Relaxed structures from a DFT study of these cases:
- tetrakis(ethylmethylamido)hafnium adsorbed on a full inhibitor layer of bis(dimethylamino)dimethylsilane (bound by SiMe2(NMe2)2 + H* → SiC4H12N* + C2H7N; 1.7 per nm²) on amorphous HfO2 with 6.7 OH per nm²
- the reaction Hf(NEtMe)4 → HfC12H32N4(H)* (in which the surface's O-H bond parts, with what it took from the surface in brackets; Hf(NEtMe)4 = tetrakis(ethylmethylamido)hafnium) at a full inhibitor layer of bis(dimethylamino)dimethylsilane (bound by SiMe2(NMe2)2 + H* → SiC4H12N* + C2H7N; 1.7 per nm²) on amorphous HfO2 with 6.7 OH per nm²
- the reaction O-H* + Hf(NEtMe)4 → O-Hf(NEtMe)3* + HNEtMe (Hf(NEtMe)4 = tetrakis(ethylmethylamido)hafnium) at a full inhibitor layer of bis(dimethylamino)dimethylsilane (bound by SiMe2(NMe2)2 + H* → SiC4H12N* + C2H7N; 1.7 per nm²) on amorphous HfO2 with 6.7 OH per nm²
- the reaction O-[C4H12NSi]* + Hf(NEtMe)4 → O-Hf(NEtMe)3* + [C4H12NSi]NEtMe (Hf(NEtMe)4 = tetrakis(ethylmethylamido)hafnium) at a full inhibitor layer of bis(dimethylamino)dimethylsilane (bound by SiMe2(NMe2)2 + H* → SiC4H12N* + C2H7N; 1.7 per nm²) on amorphous HfO2 with 6.7 OH per nm²
- tetrakis(ethylmethylamido)hafnium adsorbed on a full inhibitor layer of bis(dimethylamino)dimethylsilane (bound by SiMe2(NMe2)2 + H* → SiC4H12N* + C2H7N; 1.7 per nm²), less one molecule per cell, on amorphous HfO2 with 6.7 OH per nm²
- the reaction O-H* + Hf(NEtMe)4 → O-Hf(NEtMe)3* + HNEtMe (Hf(NEtMe)4 = tetrakis(ethylmethylamido)hafnium) at a full inhibitor layer of bis(dimethylamino)dimethylsilane (bound by SiMe2(NMe2)2 + H* → SiC4H12N* + C2H7N; 1.7 per nm²), less one molecule per cell, on amorphous HfO2 with 6.7 OH per nm²
- the reaction Hf(NEtMe)4 → HfC12H32N4(H)* (in which the surface's O-H bond parts, with what it took from the surface in brackets; Hf(NEtMe)4 = tetrakis(ethylmethylamido)hafnium) at a full inhibitor layer of bis(dimethylamino)dimethylsilane (bound by SiMe2(NMe2)2 + H* → SiC4H12N* + C2H7N; 1.7 per nm²), less one molecule per cell, on amorphous HfO2 with 6.7 OH per nm²
- the reaction O-[C4H12NSi]* + Hf(NEtMe)4 → O-Hf(NEtMe)3* + [C4H12NSi]NEtMe (Hf(NEtMe)4 = tetrakis(ethylmethylamido)hafnium) at a full inhibitor layer of bis(dimethylamino)dimethylsilane (bound by SiMe2(NMe2)2 + H* → SiC4H12N* + C2H7N; 1.7 per nm²), less one molecule per cell, on amorphous HfO2 with 6.7 OH per nm²

They can include metastable forms and reference structures, such as a clean host or a free molecule. Learned potentials proposed many of the starting structures, and made any amorphous part.

A slab (C4H25Hf28NO63Si), relaxed in r2SCAN+rVV10 with the first 49 atoms held:
122
Lattice="11.0452 0 0 -0.3012 10.8186 0 0 0 30" pbc="T T F"
H 3.936 6.808 6
O 4.147 7.473 6.655
H 0.503 1.544 7.021
H 2.618 3.776 7.005
O 1.034 0.885 7.479
O 1.971 3.436 7.627
H 6.892 8.544 7.691
O 1.544 9.102 7.87
O 9.528 8.735 8.066
Hf 3.057 7.979 8.209
H 4.377 10.627 8.22
O 2.018 6.307 8.3
O 4.565 9.685 8.312
O 6.901 8.257 8.61
Hf -0.088 9.996 8.559
O 10.165 4.413 8.75
Hf 2.333 1.742 8.914
O 4.261 1.958 8.916
Hf 1.026 4.792 8.981
H 6.879 6.044 8.958
O 9.872 0.572 9.287
O 6.962 5.309 9.578
O 7.571 2.533 9.751
Hf 8.725 8.243 9.782
O 1.72 0.124 9.932
Hf 5.617 9.168 10.042
O 1.548 3.061 10.13
Hf 8.717 4.309 10.109
O 3.958 7.954 10.117
Hf 5.618 2.347 10.356
O 9.403 6.454 10.389
O 10.53 9.066 10.431
O 5.564 0.263 10.567
Hf 8.797 1.012 10.78
O 7.66 9.826 10.836
O 0.983 5.385 10.872
O 5.046 4.194 10.951
O 6.887 7.56 10.973
O 9.74 2.813 11.216
Hf 6.206 5.764 11.69
O 1.466 8.172 11.661
Hf 0.733 10.249 11.7
Hf -0.152 6.857 11.828
Hf 0.517 3.438 11.92
O 7.726 4.499 11.956
O 4.279 2.079 12.061
O 6.846 1.814 12.203
Hf 3.387 7.977 12.179
O 5.192 9.052 12.168
O 9.96 0.164 12.262
O 0.984 1.479 12.341
O 4.173 6.114 12.332
O 2.795 10.178 12.549
Hf 5.153 0.299 12.636
O 10.295 5.039 12.596
Hf 7.387 8.699 12.741
Hf 4.03 3.996 12.779
O 9.41 8.092 12.795
O 2.085 3.894 13.154
O 6.739 6.889 13.464
O 6.695 10.46 13.484
Hf 7.485 3.129 13.605
O 5.785 4.26 13.604
O 0.454 9.905 13.731
O 0.395 6.869 13.92
Hf 10.791 1.062 13.99
O -0.07 3.156 14.223
O 3.019 8.11 14.244
O 8.864 1.729 14.262
O 4.441 0.137 14.53
Hf 10.231 5.154 14.581
O 8.286 4.703 14.81
Hf 10.164 8.599 14.755
O 7.942 8.765 14.837
Hf 2.257 10.088 14.759
H 5.795 4.897 14.902
O 3.207 5.205 15.021
Hf 7.912 0.134 15.137
O 1.569 1.226 15.073
O 6.568 1.873 15.084
Hf 1.863 3.325 15.147
O 3.896 2.856 15.214
Hf 7.433 6.704 15.368
Hf 1.933 6.801 15.375
O 9.628 10.522 15.395
O 9.47 6.841 15.623
O 0.75 5.045 15.824
O 5.875 5.337 15.827
O 0.998 8.62 15.864
Hf 4.926 1.355 16.081
O 3.116 10.703 16.708
O 6.251 10.725 16.712
Hf 4.202 4.662 16.792
O 6.684 7.634 16.981
H 6.149 9.804 17.013
O 2.369 3.577 17.232
O 2.962 6.449 17.18
H 2.503 10.793 17.443
H 6.088 7.123 17.545
O 5.048 2.817 17.557
H 1.693 4.16 17.599
H 7.558 4.566 17.57
H 8.209 2.958 17.849
H 3.148 6.946 17.979
H 5.721 2.994 18.293
C 7.924 3.892 18.347
O 5.016 5.454 18.484
H 8.821 4.327 18.807
N 6.864 3.637 19.324
H 7.609 6.799 19.452
H 7.611 1.747 19.847
Si 5.891 5.045 19.784
C 7.296 2.677 20.332
C 6.99 6.462 20.286
H 6.392 7.318 20.609
H 8.145 3.044 20.926
H 4.214 3.617 20.91
H 6.476 2.442 21.01
H 7.649 6.188 21.114
C 4.781 4.512 21.181
H 4.059 5.306 21.384
H 5.319 4.311 22.109

A slab (C16H57Hf29N5O63Si), relaxed in r2SCAN+rVV10 with the first 49 atoms held:
171
Lattice="11.0452 0 0 -0.3012 10.8186 0 0 0 32.5" pbc="T T F"
H 3.936 6.808 6
O 4.147 7.473 6.655
H 0.503 1.544 7.021
H 2.618 3.776 7.005
O 1.034 0.885 7.479
O 1.971 3.436 7.627
H 6.892 8.544 7.691
O 1.544 9.102 7.869
O 9.528 8.735 8.066
Hf 3.057 7.979 8.209
H 4.377 10.627 8.22
O 2.018 6.307 8.3
O 4.565 9.685 8.312
O 6.901 8.257 8.61
Hf -0.088 9.996 8.559
O 10.165 4.413 8.75
Hf 2.333 1.742 8.914
O 4.261 1.958 8.916
Hf 1.026 4.792 8.981
H 6.879 6.044 8.958
O 9.872 0.572 9.287
O 6.962 5.309 9.578
O 7.571 2.533 9.751
Hf 8.725 8.243 9.782
O 1.72 0.124 9.932
Hf 5.617 9.168 10.042
O 1.548 3.061 10.13
Hf 8.717 4.309 10.109
O 3.958 7.954 10.117
Hf 5.618 2.347 10.356
O 9.403 6.454 10.389
O 10.53 9.066 10.431
O 5.564 0.263 10.567
Hf 8.797 1.012 10.78
O 7.66 9.826 10.836
O 0.983 5.385 10.872
O 5.046 4.194 10.951
O 6.887 7.56 10.973
O 9.74 2.813 11.216
Hf 6.206 5.764 11.69
O 1.466 8.172 11.661
Hf 0.733 10.249 11.7
Hf -0.152 6.857 11.828
Hf 0.517 3.438 11.92
O 7.726 4.499 11.956
O 4.279 2.079 12.061
O 6.846 1.814 12.203
Hf 3.387 7.977 12.179
O 5.192 9.052 12.168
O 9.979 0.143 12.249
O 0.991 1.465 12.335
O 4.168 6.121 12.336
O 2.816 10.18 12.508
Hf 5.219 0.314 12.59
O 10.303 5.051 12.594
Hf 4.022 3.992 12.768
O 9.402 8.082 12.815
Hf 7.4 8.685 12.753
O 2.081 3.875 13.145
O 6.719 6.881 13.462
O 6.711 10.45 13.496
Hf 7.462 3.112 13.646
O 5.767 4.243 13.604
O 0.485 9.857 13.8
Hf 10.783 1.042 13.977
O 0.364 6.896 13.956
O 8.859 1.711 14.238
O 10.951 3.146 14.189
O 2.949 8.185 14.292
O 4.425 0.392 14.389
Hf 10.202 5.146 14.576
Hf 2.378 10.235 14.693
O 8.258 4.676 14.815
Hf 10.144 8.572 14.822
H 5.74 4.856 14.915
O 7.928 8.736 14.864
O 1.552 1.253 15.046
O 3.202 5.21 14.972
Hf 1.844 3.322 15.139
Hf 7.897 0.146 15.156
O 6.599 1.874 15.16
O 3.872 2.888 15.304
Hf 7.375 6.666 15.368
Hf 1.937 6.768 15.365
O 9.615 10.513 15.37
O 9.405 6.797 15.645
O 0.719 5.015 15.801
O 5.823 5.301 15.833
Hf 4.874 1.317 16.133
O 0.818 8.377 16.267
O 3.161 10.698 16.53
O 6.178 10.653 16.682
Hf 4.133 4.643 16.804
H 6.058 9.713 16.914
O 6.559 7.585 16.96
O 2.3 3.556 17.242
O 2.837 6.346 17.185
H 8.306 9.154 17.315
H 0.776 1.032 17.412
H 7.622 3.058 17.44
H 5.96 7.053 17.505
H 9.331 0.582 17.585
O 4.96 2.784 17.623
H 1.609 4.128 17.596
H 7.529 4.798 17.65
H 2.978 10.031 17.784
H 10.235 6.224 17.897
H 2.095 6.43 17.899
C 7.769 3.868 18.167
H 9.11 7.867 18.185
C 8.88 8.935 18.221
C 0.195 1.231 18.318
H 10.937 2.282 18.295
H 5.615 2.952 18.347
N 10.068 9.746 18.316
C 10.03 0.325 18.403
H 8.83 3.886 18.442
H 3.742 7.809 18.409
O 5.003 5.413 18.483
H 0.012 4.843 18.579
Hf 0.788 8.8 18.61
H 4.894 9.107 18.684
C 10.776 5.891 18.788
N 2.848 9.683 18.81
H 2.996 0.941 18.918
N 0.936 6.704 18.947
C 3.934 8.699 19.006
H 8.19 9.094 19.067
H 5.459 0.461 19.173
H 0.841 1.103 19.189
H 9.468 0.522 19.333
N 6.918 3.706 19.346
C 3.335 0.139 19.579
H 7.566 1.751 19.788
Si 5.797 4.98 19.822
H 8.919 5.445 19.823
H 7.15 7.068 19.814
C 4.761 0.434 20.012
H 1.876 5.112 19.954
C 9.878 5.915 20.024
C 1.726 6.196 20.069
H 2.719 6.645 20.074
H 4.032 8.411 20.052
C 7.475 2.732 20.271
H 9.69 6.943 20.344
H 2.676 0.13 20.446
H 4.778 1.417 20.483
H 8.479 3.021 20.614
H 4.008 3.473 20.648
C 6.583 6.505 20.559
H 9.552 9.55 20.613
N 0.566 9.208 20.655
H 4.833 10.529 20.739
H 10.336 5.386 20.861
H 5.793 7.162 20.935
H 1.263 6.37 21.043
H 6.836 2.613 21.144
C 4.642 4.244 21.093
H 10.921 0.927 21.228
H 2.505 8.588 21.234
C 10.373 9.59 21.326
H 7.249 6.28 21.395
H 3.983 5.031 21.467
C 1.582 8.968 21.668
C 10.692 0.16 21.97
H 5.149 3.817 21.961
H 10.14 8.849 22.11
H 1.846 9.875 22.229
H 9.713 0.386 22.401
H 1.243 8.231 22.412
H 0.382 0.235 22.773

A slab (C13H48Hf29N4O63Si), relaxed in r2SCAN+rVV10 with the first 49 atoms held:
158
Lattice="11.0452 0 0 -0.3012 10.8186 0 0 0 32.5" pbc="T T F"
H 3.936 6.808 6
O 4.147 7.473 6.655
H 0.503 1.544 7.021
H 2.618 3.776 7.005
O 1.034 0.885 7.479
O 1.971 3.436 7.627
H 6.892 8.544 7.691
O 1.544 9.102 7.869
O 9.528 8.735 8.066
Hf 3.057 7.979 8.209
H 4.377 10.627 8.22
O 2.018 6.307 8.3
O 4.565 9.685 8.312
O 6.901 8.257 8.61
Hf -0.088 9.996 8.559
O 10.165 4.413 8.75
Hf 2.333 1.742 8.914
O 4.261 1.958 8.916
Hf 1.026 4.792 8.981
H 6.879 6.044 8.958
O 9.872 0.572 9.287
O 6.962 5.309 9.578
O 7.571 2.533 9.751
Hf 8.725 8.243 9.782
O 1.72 0.124 9.932
Hf 5.617 9.168 10.042
O 1.548 3.061 10.13
Hf 8.717 4.309 10.109
O 3.958 7.954 10.117
Hf 5.618 2.347 10.356
O 9.403 6.454 10.389
O 10.53 9.066 10.431
O 5.564 0.263 10.567
Hf 8.797 1.012 10.78
O 7.66 9.826 10.836
O 0.983 5.385 10.872
O 5.046 4.194 10.951
O 6.887 7.56 10.973
O 9.74 2.813 11.216
Hf 6.206 5.764 11.69
O 1.466 8.172 11.661
Hf 0.733 10.249 11.7
Hf -0.152 6.857 11.828
Hf 0.517 3.438 11.92
O 7.726 4.499 11.956
O 4.279 2.079 12.061
O 6.846 1.814 12.203
Hf 3.387 7.977 12.179
O 5.192 9.052 12.168
O 9.961 0.16 12.26
O 0.986 1.474 12.34
O 4.179 6.122 12.335
O 2.793 10.193 12.531
Hf 5.178 0.318 12.626
O 10.31 5.058 12.614
Hf 7.367 8.699 12.736
Hf 4.034 3.981 12.828
O 9.396 8.097 12.794
O 2.069 3.924 13.129
O 6.743 6.892 13.466
O 6.716 10.469 13.476
Hf 7.481 3.141 13.613
O 5.807 4.288 13.614
O 0.456 9.864 13.746
Hf 10.774 1.055 13.982
O 0.372 6.925 13.969
O -0.072 3.152 14.204
O 3.013 8.12 14.231
O 8.854 1.743 14.287
O 4.499 0.06 14.514
Hf 10.25 5.171 14.598
Hf 10.111 8.592 14.719
Hf 2.312 10.093 14.7
O 8.3 4.716 14.818
O 7.939 8.758 14.833
H 5.787 4.92 14.909
O 3.277 5.173 14.929
O 3.859 2.738 14.957
Hf 7.88 0.157 15.147
O 1.543 1.206 15.053
O 6.534 1.868 15.073
Hf 1.878 3.28 15.098
Hf 2.044 6.723 15.377
Hf 7.432 6.711 15.374
O 9.605 10.518 15.361
O 9.474 6.853 15.661
O 0.79 5.024 15.806
O 5.868 5.387 15.822
Hf 4.841 1.366 16.039
O 1.141 8.712 16.063
O 2.976 10.731 16.693
O 6.193 10.74 16.712
Hf 4.183 4.841 16.844
H 10.85 1.988 16.87
O 6.7 7.665 16.987
H 6.1 9.812 16.997
O 2.98 6.462 17.106
O 2.454 3.578 17.158
O 5.025 2.905 17.429
H 7.492 4.493 17.421
H 1.731 4.125 17.493
H 8.983 9.182 17.529
H 6.11 7.165 17.569
H 8.144 2.885 17.673
H 9.218 0.597 17.933
Hf 1.591 9.912 17.895
C 10.92 1.921 17.959
H 10.352 8.205 18.052
H 0.931 1.879 18.226
H 5.697 3.022 18.168
C 7.9 3.825 18.181
H 2.66 7.445 18.191
N 10.653 10.293 18.235
C 9.796 9.123 18.27
C 10.192 0.682 18.449
H 10.497 2.83 18.387
O 5.104 5.507 18.534
H 8.832 4.254 18.576
H 4.542 0.406 18.856
H 0.64 6.842 18.974
N 2.322 8.074 18.989
N 6.905 3.594 19.226
H 4.268 8.857 19.176
H 9.311 8.986 19.25
H 7.845 6.694 19.287
N 2.536 0.27 19.488
H 9.936 0.793 19.519
C 3.882 0.792 19.637
H 7.519 1.631 19.643
H 3.92 1.887 19.576
C 1.38 7.18 19.705
Si 6.052 5.046 19.759
C 3.533 8.334 19.791
H 1.94 6.288 20.018
H 3.975 7.383 20.104
C 7.342 2.575 20.171
C 7.273 6.396 20.17
H 1.317 2.612 20.286
H 0.755 0.124 20.545
H 6.762 7.291 20.536
H 4.324 0.496 20.604
H 0.147 8.714 20.603
C 1.761 0.521 20.695
H 8.277 2.849 20.683
H 3.306 8.955 20.655
H 6.574 2.4 20.924
H 7.976 6.076 20.944
C 0.699 7.82 20.897
H 4.405 3.721 21.043
C 1.658 1.989 21.115
C 5.044 4.581 21.257
H -0.007 7.116 21.341
H 2.615 2.382 21.461
H 4.391 5.412 21.536
H 1.894 10.778 21.545
H 1.416 8.103 21.669
H 0.947 2.09 21.938
H 5.66 4.342 22.127

A slab (C16H57Hf29N5O63Si), relaxed in r2SCAN+rVV10 with the first 49 atoms held:
171
Lattice="11.0452 0 0 -0.3012 10.8186 0 0 0 32.5" pbc="T T F"
H 3.936 6.808 6
O 4.147 7.473 6.655
H 0.503 1.544 7.021
H 2.618 3.776 7.005
O 1.034 0.885 7.479
O 1.971 3.436 7.627
H 6.892 8.544 7.691
O 1.544 9.102 7.869
O 9.528 8.735 8.066
Hf 3.057 7.979 8.209
H 4.377 10.627 8.22
O 2.018 6.307 8.3
O 4.565 9.685 8.312
O 6.901 8.257 8.61
Hf -0.088 9.996 8.559
O 10.165 4.413 8.75
Hf 2.333 1.742 8.914
O 4.261 1.958 8.916
Hf 1.026 4.792 8.981
H 6.879 6.044 8.958
O 9.872 0.572 9.287
O 6.962 5.309 9.578
O 7.571 2.533 9.751
Hf 8.725 8.243 9.782
O 1.72 0.124 9.932
Hf 5.617 9.168 10.042
O 1.548 3.061 10.13
Hf 8.717 4.309 10.109
O 3.958 7.954 10.117
Hf 5.618 2.347 10.356
O 9.403 6.454 10.389
O 10.53 9.066 10.431
O 5.564 0.263 10.567
Hf 8.797 1.012 10.78
O 7.66 9.826 10.836
O 0.983 5.385 10.872
O 5.046 4.194 10.951
O 6.887 7.56 10.973
O 9.74 2.813 11.216
Hf 6.206 5.764 11.69
O 1.466 8.172 11.661
Hf 0.733 10.249 11.7
Hf -0.152 6.857 11.828
Hf 0.517 3.438 11.92
O 7.726 4.499 11.956
O 4.279 2.079 12.061
O 6.846 1.814 12.203
Hf 3.387 7.977 12.179
O 5.192 9.052 12.168
O 9.977 0.137 12.253
O 0.985 1.457 12.336
O 4.168 6.125 12.332
O 2.82 10.188 12.505
Hf 5.221 0.319 12.586
O 10.304 5.047 12.595
Hf 4.024 3.997 12.784
O 9.395 8.082 12.807
Hf 7.39 8.683 12.753
O 2.081 3.836 13.125
O 6.715 6.881 13.463
O 6.711 10.45 13.497
Hf 7.471 3.118 13.642
O 5.779 4.244 13.606
O 0.493 9.852 13.807
Hf 10.784 1.038 13.978
O 0.36 6.898 13.954
O 8.863 1.711 14.234
O 10.955 3.147 14.197
O 2.96 8.208 14.301
O 4.446 0.395 14.392
Hf 10.222 5.154 14.578
Hf 2.398 10.251 14.676
O 8.272 4.681 14.818
Hf 10.137 8.557 14.792
H 5.744 4.852 14.92
O 3.203 5.172 14.877
O 7.927 8.729 14.862
O 1.556 1.249 15.045
Hf 1.854 3.31 15.123
Hf 7.898 0.152 15.151
O 6.61 1.885 15.171
O 3.877 2.881 15.277
Hf 2.015 6.745 15.382
Hf 7.386 6.655 15.371
O 9.614 10.506 15.369
O 9.415 6.795 15.651
O 0.731 5.018 15.822
O 5.821 5.313 15.83
Hf 4.877 1.342 16.136
O 0.772 8.335 16.309
O 3.167 10.702 16.529
O 6.2 10.673 16.703
Hf 4.099 4.719 16.798
H 6.073 9.74 16.948
O 6.663 7.533 17.029
O 2.905 6.368 17.107
O 2.3 3.557 17.225
H 8.426 9.157 17.262
H 0.739 1.175 17.437
H 1.581 4.125 17.522
H 9.307 0.616 17.607
O 4.886 2.785 17.641
H 7.28 4.337 17.581
H 6.053 7 17.563
H 2.955 9.994 17.731
H 7.623 2.634 17.847
H 1.154 6.184 17.835
H 9.841 6.01 17.906
H 9.319 7.904 18.083
C 9.008 8.954 18.166
C 0.132 1.372 18.325
H 10.802 2.396 18.254
C 7.642 3.624 18.322
H 3.692 7.727 18.321
N 10.136 9.842 18.308
C 10.023 0.398 18.418
H 5.469 2.896 18.421
O 5.028 5.42 18.493
Hf 0.745 8.728 18.471
H 8.688 3.844 18.559
H 10.665 4.63 18.608
H 4.835 9.033 18.639
N 0.678 6.433 18.713
N 2.785 9.589 18.743
C 10.441 5.694 18.762
C 3.875 8.607 18.941
H 2.831 0.825 18.966
H 8.304 9.009 19.012
H 5.317 0.433 19.15
H 0.774 1.32 19.205
H 9.457 0.551 19.354
N 6.802 3.639 19.515
C 3.218 0.007 19.579
H 2.598 6.311 19.568
H 1.658 4.827 19.687
C 1.6 5.92 19.751
Si 5.691 4.955 19.882
C 4.638 0.351 20.001
H 8.735 5.394 20.021
H 7.026 7.051 20.009
H 3.961 8.307 19.984
C 9.706 5.882 20.072
H 7.396 1.73 20.176
H 9.542 6.937 20.29
H 4.623 1.32 20.502
C 7.34 2.764 20.541
H 3.81 3.482 20.549
H 2.276 10.733 20.457
N 0.546 8.873 20.572
H 9.551 9.342 20.586
H 1.252 6.202 20.738
C 6.446 6.452 20.715
H 4.753 10.439 20.697
H 8.358 3.057 20.841
H 10.252 5.445 20.91
C 4.41 4.245 21.052
H 5.639 7.085 21.097
H 2.453 8.126 21.104
H 0.012 0.63 21.201
C 10.391 9.313 21.278
H 6.71 2.768 21.431
H 3.732 5.043 21.368
H 7.09 6.2 21.562
C 1.555 8.536 21.561
C 10.507 10.686 21.941
H 4.828 3.81 21.962
H 10.128 8.573 22.054
H 1.873 9.405 22.155
H 1.186 7.789 22.284
H 9.857 0.142 22.405
H 0.224 10.708 22.722

A slab (C16H57Hf29N5O63Si), relaxed in r2SCAN+rVV10 with the first 49 atoms held:
171
Lattice="11.0452 0 0 -0.3012 10.8186 0 0 0 32.5" pbc="T T F"
H 3.936 6.808 6
O 4.147 7.473 6.655
H 0.503 1.544 7.021
H 2.618 3.776 7.005
O 1.034 0.885 7.479
O 1.971 3.436 7.627
H 6.892 8.544 7.691
O 1.544 9.102 7.869
O 9.528 8.735 8.066
Hf 3.057 7.979 8.209
H 4.377 10.627 8.22
O 2.018 6.307 8.3
O 4.565 9.685 8.312
O 6.901 8.257 8.61
Hf -0.088 9.996 8.559
O 10.165 4.413 8.75
Hf 2.333 1.742 8.914
O 4.261 1.958 8.916
Hf 1.026 4.792 8.981
H 6.879 6.044 8.958
O 9.872 0.572 9.287
O 6.962 5.309 9.578
O 7.571 2.533 9.751
Hf 8.725 8.243 9.782
O 1.72 0.124 9.932
Hf 5.617 9.168 10.042
O 1.548 3.061 10.13
Hf 8.717 4.309 10.109
O 3.958 7.954 10.117
Hf 5.618 2.347 10.356
O 9.403 6.454 10.389
O 10.53 9.066 10.431
O 5.564 0.263 10.567
Hf 8.797 1.012 10.78
O 7.66 9.826 10.836
O 0.983 5.385 10.872
O 5.046 4.194 10.951
O 6.887 7.56 10.973
O 9.74 2.813 11.216
Hf 6.206 5.764 11.69
O 1.466 8.172 11.661
Hf 0.733 10.249 11.7
Hf -0.152 6.857 11.828
Hf 0.517 3.438 11.92
O 7.726 4.499 11.956
O 4.279 2.079 12.061
O 6.846 1.814 12.203
Hf 3.387 7.977 12.179
O 5.192 9.052 12.168
O 9.959 0.174 12.269
O 4.184 6.135 12.347
O 0.992 1.488 12.352
Hf 5.153 0.305 12.635
O 10.288 5.046 12.6
O 2.782 10.193 12.562
Hf 7.38 8.704 12.74
Hf 4.036 3.956 12.824
O 9.404 8.102 12.793
O 2.066 4.014 13.135
O 6.751 6.9 13.477
O 6.702 10.471 13.473
Hf 7.474 3.159 13.588
O 5.815 4.337 13.603
O 0.44 9.904 13.734
O 0.374 6.887 13.933
Hf 10.782 1.073 13.988
O -0.062 3.16 14.226
O 2.989 8.111 14.25
O 8.858 1.754 14.292
O 4.48 0.055 14.542
Hf 10.233 5.156 14.583
O 3.901 2.793 14.748
Hf 10.134 8.612 14.741
O 8.287 4.713 14.836
O 7.937 8.778 14.845
Hf 2.255 10.092 14.755
O 6.532 1.897 15.024
H 5.761 4.921 15.001
Hf 7.879 0.165 15.134
O 1.556 1.212 15.079
Hf 1.899 3.331 15.129
O 3.215 5.239 15.108
Hf 7.418 6.7 15.374
Hf 1.898 6.814 15.38
O 9.612 10.54 15.415
O 9.458 6.854 15.639
O 0.747 5.046 15.833
Hf 4.826 1.492 15.942
O 5.845 5.368 15.914
O 0.979 8.64 15.896
O 6.533 0.027 16.73
O 3.113 10.802 16.69
Hf 4.097 4.769 16.903
H 10.717 2.855 16.974
O 2.639 3.362 17.038
O 6.705 7.678 17.01
H 6.085 9.925 17.01
H 0.04 1.129 17.171
O 2.862 6.521 17.244
O 5.188 2.942 17.433
H 2.847 0.085 17.464
H 8.413 4.055 17.511
H 6.024 7.216 17.513
C 10.827 2.045 17.706
H 6.007 3.207 17.906
H 9.524 9.74 17.889
H 7.77 5.64 17.961
H 10.556 7.443 17.966
H 1.7 2.615 18.091
H 2.998 6.998 18.062
H 0.207 9.746 18.11
H 9.868 1.913 18.209
C 8.136 4.691 18.36
H 0.346 4.414 18.454
H 3.604 9.117 18.5
C 10.306 9.483 18.618
N 0.837 2.394 18.69
O 4.81 5.513 18.686
H 1.93 8.628 18.769
H 9.039 4.916 18.942
C 10.298 7.982 18.879
H 4.513 0.63 19.045
H 7.887 2.116 19.102
N 7.101 4.066 19.176
H 9.307 7.645 19.187
C 2.793 9.103 19.238
C 0.535 3.728 19.289
H 2.59 4.332 19.547
H 7.026 7.315 19.645
N 2.445 10.457 19.64
H -0.032 7.721 19.664
H 8.04 10.309 19.716
C 7.563 2.865 19.837
Si 5.872 5.13 19.839
N 10.143 10.31 19.823
H 10.657 3.646 19.87
C 3.914 0.467 19.952
Hf 1.035 0.619 20.047
C 1.673 4.256 20.134
H 3.109 8.491 20.092
H 3.557 1.472 20.242
H 6.761 2.415 20.421
C 8.846 10.135 20.444
H 8.413 3.056 20.516
H 1.428 5.26 20.489
C 6.659 6.704 20.474
H 5.043 9.837 20.693
H 8.711 9.123 20.84
H 4.612 3.279 20.93
H 1.865 3.623 21.002
H 5.923 7.302 21.021
C 4.506 10.718 21.049
H 7.495 6.505 21.151
H 9.018 0.014 21.274
C 5.059 4.22 21.258
H 5.552 0.637 21.355
H 10.131 1.855 21.441
H 4.255 4.834 21.671
N 1.098 1.405 21.893
H 3.922 10.43 21.927
H 5.762 4.001 22.067
C 10.849 1.954 22.267
H 3.1 1.48 22.448
H 10.923 3.027 22.494
C 2.116 1.589 22.911
H 10.401 1.448 23.131
H 2.067 2.622 23.289
H 1.781 10.403 23.713
C 1.999 0.611 24.075
H 1.043 0.712 24.59
H 2.791 0.786 24.806
